Relaxed surfaces of BaAgSb (P63/mmc)

Miller indices refer to the conventional cell with roughly a = 4.9 Å, c = 9.2 Å. A slab's termination, or an adsorbate's site, needn't be the most stable one. Unless it was free, the lattice is the bulk crystal's, which may come from another functional.

A (10-12) slab (10 Ag, 10 Ba and 10 Sb atoms), relaxed in r2SCAN:
30
Lattice="4.8655 0 0 0 12.5639 0 0 0 29.3424" pbc="T T F"
Sb 2.433 4.246 8.002
Ag 0 10.275 8.112
Ba 0 6.69 8.298
Ba 2.433 0.743 8.574
Ag 0 3.286 8.945
Sb 2.433 9.618 8.88
Ag 2.433 7.652 10.929
Sb 0 1.334 11.03
Ba 2.433 4.078 11.513
Ba 0 10.331 11.605
Sb 0 6.791 12.023
Ag 2.433 0.414 12.094
Ag 0 4.881 14.095
Sb 2.433 11.14 14.203
Ba 0 1.259 14.671
Ba 2.433 7.541 14.671
Sb 2.433 3.941 15.14
Ag 0 10.2 15.247
Ag 2.433 2.104 17.248
Sb 0 8.29 17.319
Ba 0 4.75 17.737
Ba 2.433 11.004 17.829
Sb 0 1.184 18.313
Ag 2.433 7.429 18.413
Ag 0 11.796 20.397
Sb 2.433 5.463 20.462
Ba 2.433 1.775 20.769
Ba 0 8.392 21.045
Ag 0 4.807 21.23
Sb 2.433 10.836 21.341

A (11-24) slab (14 Ag, 14 Ba and 14 Sb atoms), relaxed in r2SCAN:
42
Lattice="8.4273 0 0 0 13.4731 0 0 0 25.8954" pbc="T T F"
Sb 7.006 3.214 7.875
Sb 1.422 9.951 7.875
Ba 8.281 6.456 7.967
Ba 0.146 13.193 7.967
Ag 1.192 2.878 8.296
Ag 7.235 9.615 8.296
Ag 5.746 1.326 9.48
Ag 2.681 8.063 9.48
Sb 2.947 1.277 9.588
Ba 4.259 4.615 9.572
Sb 5.481 8.014 9.588
Ba 4.168 11.352 9.572
Sb 1.392 6.237 11.181
Ag 6.994 6.284 11.228
Ag 1.433 13.021 11.228
Sb 7.035 12.973 11.181
Ba 8.381 2.91 11.351
Ba 0.046 9.646 11.351
Ba 4.214 1.174 12.948
Ag 2.775 4.542 12.948
Sb 5.571 4.542 12.948
Ba 4.214 7.91 12.948
Sb 2.856 11.279 12.948
Ag 5.653 11.279 12.948
Ba 8.381 6.175 14.544
Ba 0.046 12.911 14.544
Sb 1.392 2.847 14.714
Ag 6.994 2.8 14.667
Ag 1.433 9.537 14.667
Sb 7.035 9.584 14.714
Sb 5.481 1.07 16.307
Ba 4.259 4.469 16.323
Sb 2.947 7.807 16.307
Ba 4.168 11.205 16.323
Ag 2.681 1.021 16.416
Ag 5.746 7.758 16.416
Ag 1.192 6.206 17.6
Ag 7.235 12.943 17.6
Ba 8.281 2.628 17.928
Ba 0.146 9.364 17.928
Sb 7.006 5.87 18.021
Sb 1.422 12.607 18.021

A (10-13) slab (20 Ag, 20 Ba and 20 Sb atoms), relaxed in r2SCAN with the first 18 atoms held:
60
Lattice="9.731 0 0 2.4327 15.7043 0 0 0 28.3012" pbc="T T F"
Ag 2.433 5.278 12.692
Ag 7.298 5.278 12.692
Ba 2.433 8.921 12.9
Ba 7.298 8.921 12.9
Ag 2.433 12.564 13.109
Ag 7.298 12.564 13.109
Sb 4.865 11.434 13.942
Sb 9.731 11.434 13.942
Ba 4.865 15.077 14.151
Ba 9.731 15.077 14.151
Sb 2.433 3.016 14.359
Sb 7.298 3.016 14.359
Ag 4.865 1.886 15.192
Ag 9.731 1.886 15.192
Ba 4.865 5.529 15.401
Ba 9.731 5.529 15.401
Ag 4.865 9.173 15.609
Ag 9.731 9.173 15.609
Ba 9.728 0.606 8.05
Ag 4.866 3.236 8.353
Sb 2.35 2.728 8.991
Sb 7.38 2.728 9
Ag 9.732 4.177 9.251
Ba 2.587 6.388 9.271
Ba 7.144 6.381 9.267
Sb 2.426 9.898 9.503
Sb 7.307 9.87 9.523
Ag 9.742 8.695 10.186
Ag 4.857 8.788 10.255
Ba 4.9 12.229 10.368
Ba 9.7 12.21 10.373
Ag 2.481 0.293 10.546
Ag 7.25 0.29 10.548
Sb 2.432 14.76 11.227
Sb 7.298 14.868 11.469
Sb 9.731 6.193 11.589
Ba 4.863 2.735 11.691
Ba 9.733 2.582 11.909
Sb 4.869 6.415 11.908
Sb 2.43 8.036 16.393
Ba 7.296 11.868 16.392
Ba 2.436 11.715 16.61
Sb 7.298 8.257 16.712
Sb 2.433 15.287 16.832
Sb 7.299 15.394 17.074
Ag 4.817 14.157 17.755
Ag 9.78 14.16 17.754
Ba 2.398 2.221 17.933
Ba 7.329 2.24 17.928
Ag 2.441 5.662 18.046
Ag 7.287 5.755 18.115
Sb 4.872 4.552 18.798
Sb 9.722 4.581 18.778
Ba 4.711 8.062 19.03
Ba 9.885 8.069 19.034
Ag 7.297 10.273 19.05
Sb 4.948 11.723 19.31
Sb 9.649 11.722 19.301
Ag 2.432 11.214 19.948
Ba 7.301 13.845 20.251

A (0001) slab (8 Ag, 8 Ba and 8 Sb atoms), relaxed in r2SCAN:
24
Lattice="4.8655 0 0 0 8.4273 0 0 0 34.4369" pbc="T T F"
Ba 0 0.139 8.348
Ag 0 5.562 10.11
Sb 2.433 7.005 10.055
Ag 2.433 1.446 10.352
Sb 0 2.812 10.361
Ba 2.433 4.25 12.52
Ba 0 8.405 12.607
Sb 2.433 1.405 14.878
Ag 0 2.814 14.854
Sb 0 5.619 14.906
Ag 2.433 7.023 14.907
Ba 0 0.018 17.229
Ba 2.433 4.195 17.208
Ag 0 5.617 19.53
Sb 2.433 7.022 19.531
Ag 2.433 1.4 19.583
Sb 0 2.808 19.559
Ba 2.433 4.236 21.83
Ba 0 8.391 21.917
Sb 2.433 1.402 24.076
Ag 0 2.768 24.085
Ag 2.433 7.079 24.327
Sb 0 5.636 24.382
Ba 2.433 4.075 26.089
